Relaxed structures from a DFT study of an adlayer of atomic C on N/Ti-terminated TiN(100)

They can include metastable forms and reference structures, such as a clean host or a free molecule. Learned potentials proposed many of the starting structures, and made any amorphous part.

A slab (C12N48Ti48), relaxed in rev-vdW-DF2 with the first 48 atoms held:
108
Lattice="10.7848 0 0 -4.148 9.9552 0 0 0 22.5" pbc="T T F"
N 0.01 0 6
Ti 2.084 0.415 6
N 4.158 0.83 6
Ti 6.232 1.244 6
N 8.306 1.659 6
Ti -0.405 2.074 6
N 1.669 2.489 6
Ti 3.743 2.904 6
N 5.817 3.318 6
Ti 7.891 3.733 6
N -0.82 4.148 6
Ti 1.254 4.563 6
N 3.328 4.978 6
Ti 5.402 5.392 6
N 7.476 5.807 6
Ti -1.234 6.222 6
N 0.84 6.637 6
Ti 2.914 7.052 6
N 4.988 7.466 6
Ti 7.062 7.881 6
N -1.649 8.296 6
Ti 0.425 8.711 6
N 2.499 9.126 6
Ti 4.573 9.54 6
Ti 0.01 0 8.115
N 2.084 0.415 8.115
Ti 4.158 0.83 8.115
N 6.232 1.244 8.115
Ti 8.306 1.659 8.115
N -0.405 2.074 8.115
Ti 1.669 2.489 8.115
N 3.743 2.904 8.115
Ti 5.817 3.318 8.115
N 7.891 3.733 8.115
Ti -0.82 4.148 8.115
N 1.254 4.563 8.115
Ti 3.328 4.978 8.115
N 5.402 5.392 8.115
Ti 7.476 5.807 8.115
N -1.234 6.222 8.115
Ti 0.84 6.637 8.115
N 2.914 7.052 8.115
Ti 4.988 7.466 8.115
N 7.062 7.881 8.115
Ti -1.649 8.296 8.115
N 0.425 8.711 8.115
Ti 2.499 9.126 8.115
N 4.573 9.54 8.115
N 0.843 6.634 10.15
N 0.009 0.001 10.157
Ti 2.067 0.388 10.245
Ti 6.25 1.246 10.233
N 8.298 1.664 10.166
Ti -0.419 2.049 10.248
Ti 3.729 2.913 10.215
Ti 7.897 3.716 10.233
N 3.33 4.977 10.165
Ti 5.388 5.403 10.216
Ti -1.215 6.241 10.242
Ti 7.08 7.907 10.245
N -1.651 8.297 10.151
Ti 0.414 8.686 10.242
Ti 4.591 9.563 10.248
N 4.162 0.813 10.285
N 1.655 2.478 10.279
N 5.813 3.321 10.259
N -0.815 4.147 10.299
Ti 1.273 4.58 10.258
N 7.493 5.811 10.285
Ti 2.905 7.027 10.258
N 4.992 7.484 10.28
N 2.501 9.122 10.299
N 3.701 2.872 12.218
N 5.415 5.444 12.219
N -1.152 6.26 12.237
N 0.421 8.621 12.237
N 2.075 0.37 12.25
N 6.251 1.269 12.275
N -0.421 2.031 12.26
N 7.875 3.707 12.276
N 1.31 4.569 12.268
N 2.928 6.997 12.269
N 7.099 7.907 12.251
N 4.606 9.573 12.26
Ti 5.75 3.363 12.467
Ti 4.14 0.762 12.601
Ti 1.609 2.47 12.595
Ti -0.846 4.185 12.605
Ti 7.532 5.85 12.602
Ti 4.981 7.531 12.595
Ti 2.455 9.136 12.606
Ti 10.476 0.213 13.415
Ti 0.555 6.828 13.374
Ti -1.933 8.486 13.38
Ti 7.938 1.904 13.452
C 3.646 3.009 13.522
Ti 3.043 5.169 13.458
C 5.27 5.441 13.523
C 1.923 0.585 13.602
C 5.935 1.368 13.636
C -0.589 2.258 13.605
C 7.664 3.96 13.636
C 1.053 4.614 13.616
C -1.427 6.3 13.595
C 2.791 7.219 13.617
C 6.843 7.963 13.602
C 0.279 8.86 13.596
C 4.333 9.642 13.605

A slab (C12N48Ti48), relaxed in rev-vdW-DF2 with the first 48 atoms held:
108
Lattice="10.7848 0 0 -4.148 9.9552 0 0 0 22.5" pbc="T T F"
N 0.01 0 6
Ti 2.084 0.415 6
N 4.158 0.83 6
Ti 6.232 1.244 6
N 8.306 1.659 6
Ti -0.405 2.074 6
N 1.669 2.489 6
Ti 3.743 2.904 6
N 5.817 3.318 6
Ti 7.891 3.733 6
N -0.82 4.148 6
Ti 1.254 4.563 6
N 3.328 4.978 6
Ti 5.402 5.392 6
N 7.476 5.807 6
Ti -1.234 6.222 6
N 0.84 6.637 6
Ti 2.914 7.052 6
N 4.988 7.466 6
Ti 7.062 7.881 6
N -1.649 8.296 6
Ti 0.425 8.711 6
N 2.499 9.126 6
Ti 4.573 9.54 6
Ti 0.01 0 8.115
N 2.084 0.415 8.115
Ti 4.158 0.83 8.115
N 6.232 1.244 8.115
Ti 8.306 1.659 8.115
N -0.405 2.074 8.115
Ti 1.669 2.489 8.115
N 3.743 2.904 8.115
Ti 5.817 3.318 8.115
N 7.891 3.733 8.115
Ti -0.82 4.148 8.115
N 1.254 4.563 8.115
Ti 3.328 4.978 8.115
N 5.402 5.392 8.115
Ti 7.476 5.807 8.115
N -1.234 6.222 8.115
Ti 0.84 6.637 8.115
N 2.914 7.052 8.115
Ti 4.988 7.466 8.115
N 7.062 7.881 8.115
Ti -1.649 8.296 8.115
N 0.425 8.711 8.115
Ti 2.499 9.126 8.115
N 4.573 9.54 8.115
N 4.161 0.825 10.163
Ti 3.756 2.893 10.223
Ti 7.904 3.752 10.228
N -0.813 4.146 10.165
Ti 1.261 4.56 10.248
N 3.331 4.967 10.197
N 7.472 5.812 10.165
Ti 7.057 7.885 10.247
Ti 0.436 8.728 10.208
N 2.493 9.127 10.164
Ti 4.559 9.548 10.223
N 6.636 9.953 10.197
Ti 2.085 0.409 10.253
Ti 6.217 1.221 10.293
N 8.315 1.662 10.276
Ti -0.398 2.075 10.259
N 1.676 2.487 10.28
N 5.817 3.328 10.276
Ti 5.4 5.399 10.26
Ti -1.241 6.211 10.272
N 0.847 6.626 10.264
Ti 2.908 7.051 10.253
N 4.983 7.471 10.28
N -1.662 8.299 10.264
N 3.799 2.707 12.241
N 7.889 3.728 12.223
N -1.2 6.275 12.245
N 0.407 8.687 12.21
N 4.374 9.516 12.241
N 2.059 0.409 12.263
N 6.265 1.293 12.317
N -0.366 2.105 12.302
N 1.199 4.517 12.268
N 5.417 5.439 12.302
N 2.917 7.029 12.262
N 7.04 7.807 12.267
Ti 8.421 1.643 12.533
Ti 5.759 3.418 12.533
Ti 0.918 6.579 12.509
Ti 4.973 7.523 12.548
Ti -1.735 8.346 12.511
Ti 1.728 2.499 12.55
Ti 0.213 0.158 13.312
Ti 3.391 5.226 13.31
Ti -0.571 4.13 13.356
Ti 7.359 6.029 13.361
Ti 4.242 1.157 13.476
C 7.883 3.724 13.517
C 0.479 8.792 13.476
Ti 2.769 9.328 13.473
C 2.259 0.534 13.642
C 3.8 3.132 13.583
C -1.16 6.337 13.577
C 2.954 7.259 13.642
C 4.761 9.681 13.585
C 6.417 1.522 13.666
C -0.258 2.155 13.71
C 1.357 4.694 13.657
C 5.416 5.56 13.71
C 7.14 8.028 13.655

A slab (C12N48Ti48), relaxed in rev-vdW-DF2 with the first 48 atoms held:
108
Lattice="10.7848 0 0 -4.148 9.9552 0 0 0 22.5" pbc="T T F"
N 0.01 0 6
Ti 2.084 0.415 6
N 4.158 0.83 6
Ti 6.232 1.244 6
N 8.306 1.659 6
Ti -0.405 2.074 6
N 1.669 2.489 6
Ti 3.743 2.904 6
N 5.817 3.318 6
Ti 7.891 3.733 6
N -0.82 4.148 6
Ti 1.254 4.563 6
N 3.328 4.978 6
Ti 5.402 5.392 6
N 7.476 5.807 6
Ti -1.234 6.222 6
N 0.84 6.637 6
Ti 2.914 7.052 6
N 4.988 7.466 6
Ti 7.062 7.881 6
N -1.649 8.296 6
Ti 0.425 8.711 6
N 2.499 9.126 6
Ti 4.573 9.54 6
Ti 0.01 0 8.115
N 2.084 0.415 8.115
Ti 4.158 0.83 8.115
N 6.232 1.244 8.115
Ti 8.306 1.659 8.115
N -0.405 2.074 8.115
Ti 1.669 2.489 8.115
N 3.743 2.904 8.115
Ti 5.817 3.318 8.115
N 7.891 3.733 8.115
Ti -0.82 4.148 8.115
N 1.254 4.563 8.115
Ti 3.328 4.978 8.115
N 5.402 5.392 8.115
Ti 7.476 5.807 8.115
N -1.234 6.222 8.115
Ti 0.84 6.637 8.115
N 2.914 7.052 8.115
Ti 4.988 7.466 8.115
N 7.062 7.881 8.115
Ti -1.649 8.296 8.115
N 0.425 8.711 8.115
Ti 2.499 9.126 8.115
N 4.573 9.54 8.115
N 4.16 0.851 10.171
Ti -0.387 2.112 10.235
N 1.676 2.513 10.177
N 5.798 3.308 10.171
Ti 7.882 3.724 10.22
N -0.822 4.146 10.177
N 3.308 4.961 10.177
Ti -1.205 6.202 10.222
N 0.84 6.639 10.177
Ti 2.886 7.021 10.235
Ti 7.089 7.863 10.223
Ti 0.429 8.723 10.221
Ti 4.587 9.531 10.212
N 0.027 0.005 10.278
Ti 2.108 0.453 10.251
Ti 6.187 1.274 10.257
N 8.304 1.649 10.275
Ti 3.727 2.914 10.313
Ti 5.376 5.355 10.251
N 7.471 5.779 10.268
N 4.99 7.449 10.278
N -1.625 8.312 10.267
N 2.508 9.132 10.275
Ti 1.254 4.563 10.37
N 2.098 0.461 12.227
N -0.408 2.13 12.213
N 7.75 3.641 12.24
N 5.364 5.36 12.226
N -1.242 6.227 12.213
N 2.862 7.033 12.213
N 0.456 8.875 12.241
N 4.632 9.501 12.234
N 6.202 1.264 12.302
N 7.14 7.83 12.307
N 3.656 2.961 12.385
N 1.19 4.605 12.385
Ti 8.346 1.643 12.548
Ti 7.476 5.624 12.538
Ti -1.479 8.367 12.537
Ti 2.531 9.095 12.548
Ti 0.089 0.078 12.581
Ti 4.948 7.362 12.581
Ti 2.03 2.305 13.427
Ti -0.523 3.921 13.39
Ti 3.638 4.716 13.427
Ti 1.167 6.452 13.39
Ti 4.491 0.599 13.473
Ti 6.158 3.101 13.473
C -1.132 6.156 13.492
C 2.266 0.198 13.572
C -0.195 1.888 13.553
C 8.172 3.644 13.587
C 5.673 5.309 13.572
C 3.168 6.931 13.553
C 7.191 7.798 13.611
C 0.617 8.487 13.588
C 4.735 9.433 13.566
C 6.566 1.023 13.669
C 4.041 2.705 13.765
C 1.525 4.383 13.759

A slab (C12N48Ti48), relaxed in rev-vdW-DF2 with the first 48 atoms held:
108
Lattice="10.7848 0 0 -4.148 9.9552 0 0 0 22.5" pbc="T T F"
N 0.01 0 6
Ti 2.084 0.415 6
N 4.158 0.83 6
Ti 6.232 1.244 6
N 8.306 1.659 6
Ti -0.405 2.074 6
N 1.669 2.489 6
Ti 3.743 2.904 6
N 5.817 3.318 6
Ti 7.891 3.733 6
N -0.82 4.148 6
Ti 1.254 4.563 6
N 3.328 4.978 6
Ti 5.402 5.392 6
N 7.476 5.807 6
Ti -1.234 6.222 6
N 0.84 6.637 6
Ti 2.914 7.052 6
N 4.988 7.466 6
Ti 7.062 7.881 6
N -1.649 8.296 6
Ti 0.425 8.711 6
N 2.499 9.126 6
Ti 4.573 9.54 6
Ti 0.01 0 8.115
N 2.084 0.415 8.115
Ti 4.158 0.83 8.115
N 6.232 1.244 8.115
Ti 8.306 1.659 8.115
N -0.405 2.074 8.115
Ti 1.669 2.489 8.115
N 3.743 2.904 8.115
Ti 5.817 3.318 8.115
N 7.891 3.733 8.115
Ti -0.82 4.148 8.115
N 1.254 4.563 8.115
Ti 3.328 4.978 8.115
N 5.402 5.392 8.115
Ti 7.476 5.807 8.115
N -1.234 6.222 8.115
Ti 0.84 6.637 8.115
N 2.914 7.052 8.115
Ti 4.988 7.466 8.115
N 7.062 7.881 8.115
Ti -1.649 8.296 8.115
N 0.425 8.711 8.115
Ti 2.499 9.126 8.115
N 4.573 9.54 8.115
N 4.158 0.829 10.142
N 5.817 3.318 10.142
N 7.476 5.807 10.142
N -1.65 8.296 10.142
Ti 2.102 0.391 10.228
Ti 6.203 1.252 10.228
Ti -0.396 2.088 10.244
Ti 3.762 2.88 10.229
Ti 7.862 3.741 10.229
Ti 1.264 4.576 10.244
Ti 5.421 5.369 10.229
Ti -1.264 6.23 10.228
Ti 2.923 7.065 10.244
Ti 7.08 7.857 10.228
Ti 0.395 8.719 10.229
Ti 4.582 9.554 10.244
N 8.294 1.668 10.29
N 1.682 2.481 10.29
N -0.832 4.157 10.29
N 3.341 4.97 10.29
N 0.827 6.646 10.29
N 5.001 7.458 10.29
N 2.486 9.134 10.29
N -4.125 9.947 10.29
N 2.139 0.321 12.219
N 6.124 1.258 12.218
N 3.799 2.81 12.218
N 7.784 3.747 12.219
N 5.458 5.299 12.219
N -1.342 6.236 12.218
N 7.117 7.788 12.218
N 0.317 8.725 12.218
N -0.383 2.107 12.301
N 1.276 4.596 12.301
N 2.935 7.084 12.302
N 4.595 9.573 12.301
Ti 8.209 1.763 12.595
Ti 1.803 2.441 12.595
Ti -0.917 4.252 12.596
Ti 3.462 4.929 12.595
Ti 0.743 6.741 12.595
Ti 5.121 7.419 12.595
Ti 2.402 9.23 12.596
Ti -4.005 9.907 12.595
Ti 4.345 1.11 13.384
Ti 6.003 3.599 13.384
Ti 7.663 6.088 13.384
Ti -1.463 8.577 13.384
C 2.161 0.638 13.582
C 6.407 1.402 13.581
C -0.43 2.036 13.611
C 3.82 3.126 13.581
C 8.066 3.89 13.582
C 1.228 4.524 13.611
C 5.479 5.615 13.582
C -1.06 6.379 13.581
C 2.888 7.013 13.611
C 7.138 8.104 13.582
C 0.599 8.868 13.582
C 4.547 9.503 13.611
